Relaxed surfaces of O5Be5Fe2Cu3 (P3m1)

Miller indices refer to the conventional cell with roughly a = 2.6 Å, c = 21.4 Å. A slab's termination, or an adsorbate's site, needn't be the most stable one. Unless it was free, the lattice is the bulk crystal's, which may come from another functional.

A (0001) slab (5 Be, 3 Cu, 2 Fe and 5 O atoms, net moment 6.1 μB), relaxed in r2SCAN with the first 8 atoms held:
15
Lattice="2.6399 0 0 -1.3199 2.2862 0 0 0 33.6223" pbc="T T F"
Cu 1.32 0.762 13.153
Fe 0 0 15.218
O 0 0 17.208
Be 0 1.524 17.725
O 0 1.524 19.393
Be 0 0 19.928
O 0 0 21.592
Be 0 1.524 22.127
Fe 1.32 0.762 7.071
Cu 0 0 9.133
Cu 0 1.524 11.138
O 0 1.524 23.808
Be 0 0 24.324
O 0 0 26.023
Be 0 1.524 26.547

A (01-11) slab (25 Be, 15 Cu, 10 Fe and 25 O atoms, net moment 29.9 μB), relaxed in r2SCAN with the first 26 atoms held:
75
Lattice="2.6399 0 0 -1.3199 21.9882 0 0 0 25.374" pbc="T T F"
O 1.32 0.347 10.778
O 0 6.974 10.852
Be 0 5.319 11.025
Fe 0 20.356 10.985
Fe 1.32 12.173 11.075
O 0 2.6 11.309
Be 0 0.94 11.483
Cu 0 14.307 11.618
O 0 9.323 12.139
Cu 1.32 16.38 12.167
Be 0 7.664 12.312
O 0 4.945 12.596
Cu 0 18.46 12.716
Be 0 3.29 12.769
Be 1.32 9.958 12.839
O 0 0.585 13.052
O 1.32 7.211 13.126
Be 1.32 5.557 13.299
Fe 0 12.411 13.348
Fe 1.32 20.594 13.259
O 1.32 2.837 13.583
Be 1.32 1.178 13.756
Cu 1.32 14.545 13.891
O 1.32 9.561 14.412
Cu 0 16.617 14.441
Be 1.32 7.902 14.586
Cu 0 13.988 7.458
O 0 8.912 7.62
Be 0 7.421 7.927
Cu 1.32 16.044 7.876
O 0 4.427 8.017
Be 1.32 9.446 8.246
Be 0 2.962 8.383
Cu 0 18.069 8.4
O 1.32 6.765 8.468
O 1.32 21.978 8.49
Be 1.32 5.047 8.59
Fe 1.32 20.16 8.821
O 1.32 2.326 8.944
Be 1.32 0.596 9.096
Fe 0 11.997 9.064
Cu 1.32 14.141 9.49
O 1.32 9.07 9.876
Cu 0 16.199 10.026
Be 1.32 7.428 10.053
O 1.32 4.714 10.301
Be 1.32 3.061 10.497
Cu 1.32 18.256 10.539
Be 0 9.713 10.562
O 1.32 5.178 14.908
Cu 1.32 18.68 14.883
Be 1.32 3.513 15.095
Be 0 10.197 15.103
O 1.32 0.84 15.352
O 0 7.447 15.415
Fe 1.32 12.584 15.425
Fe 0 20.803 15.451
Be 0 5.812 15.584
O 0 3.062 15.914
Be 0 1.421 16.024
Cu 0 14.729 16.053
Cu 1.32 16.764 16.554
O 0 9.803 16.75
Be 0 8.145 17.028
Cu 0 18.814 17.026
Be 1.32 10.618 17.106
O 0 5.402 17.277
Fe 0 12.694 17.393
Be 0 3.73 17.513
Fe 1.32 20.914 17.501
O 0 0.949 17.738
Be 1.32 6.153 17.678
O 1.32 7.649 17.715
Be 1.32 1.709 18.125
O 1.32 3.208 18.201

A (01-13) slab (25 Be, 15 Cu, 10 Fe and 25 O atoms, net moment 30 μB), relaxed in r2SCAN with the first 30 atoms held:
75
Lattice="2.6399 0 0 -1.3199 22.9193 0 0 0 26.0904" pbc="T T F"
Be 1.32 3.385 11.067
Be 0 5.711 11.136
O 0 9.857 11.433
O 1.32 0.789 11.881
Be 0 8.265 11.932
O 0 3.102 11.954
Be 1.32 10.618 11.993
Fe 0 13.123 12.006
Cu 1.32 15.323 12.115
Cu 0 17.463 12.242
Cu 1.32 19.611 12.367
Be 0 1.51 12.453
Fe 0 21.81 12.476
O 0 5.656 12.75
O 1.32 7.983 12.819
Be 0 4.069 13.248
Be 1.32 6.395 13.317
O 1.32 10.541 13.614
O 0 1.473 14.062
O 1.32 3.786 14.135
Be 1.32 8.949 14.114
Be 0 11.302 14.174
Fe 1.32 13.807 14.187
Cu 0 16.007 14.296
Cu 1.32 18.147 14.424
Cu 0 20.295 14.549
Be 1.32 2.194 14.635
Fe 1.32 22.494 14.658
O 1.32 6.34 14.932
O 0 8.667 15.001
O 0 8.506 7.059
Be 1.32 9.021 7.638
Be 0 7.085 7.661
O 1.32 6.622 8.33
O 0 4.244 8.364
Be 1.32 4.941 8.831
Be 0 2.868 9.014
O 1.32 9.267 9.204
O 1.32 2.373 9.688
O 1.32 22.902 9.707
Be 1.32 7.638 9.757
Be 0 10.074 9.837
Fe 1.32 12.56 10.1
Cu 0 14.772 10.054
Be 1.32 0.677 10.193
Cu 1.32 16.898 10.18
Cu 0 19.008 10.314
Fe 1.32 21.169 10.383
O 1.32 4.984 10.54
O 0 7.322 10.587
Be 1.32 4.739 15.48
Be 0 7.095 15.489
O 0 11.262 15.869
Be 1.32 12.15 16.089
Fe 0 14.298 16.205
O 1.32 2.155 16.261
Cu 1.32 16.543 16.328
O 0 4.454 16.365
Be 0 9.689 16.461
Cu 0 18.688 16.495
Cu 1.32 20.853 16.607
Fe 1.32 0.157 16.752
Be 0 2.85 16.809
O 0 7.017 17.226
O 1.32 9.312 17.22
Be 1.32 7.836 17.472
Be 0 5.413 17.8
Fe 1.32 14.803 18.115
Cu 0 17.022 18.391
Cu 1.32 19.199 18.538
O 0 2.717 18.573
O 1.32 5.031 18.575
Fe 0 0.654 18.735
Cu 0 21.371 18.664
Be 1.32 3.541 18.801
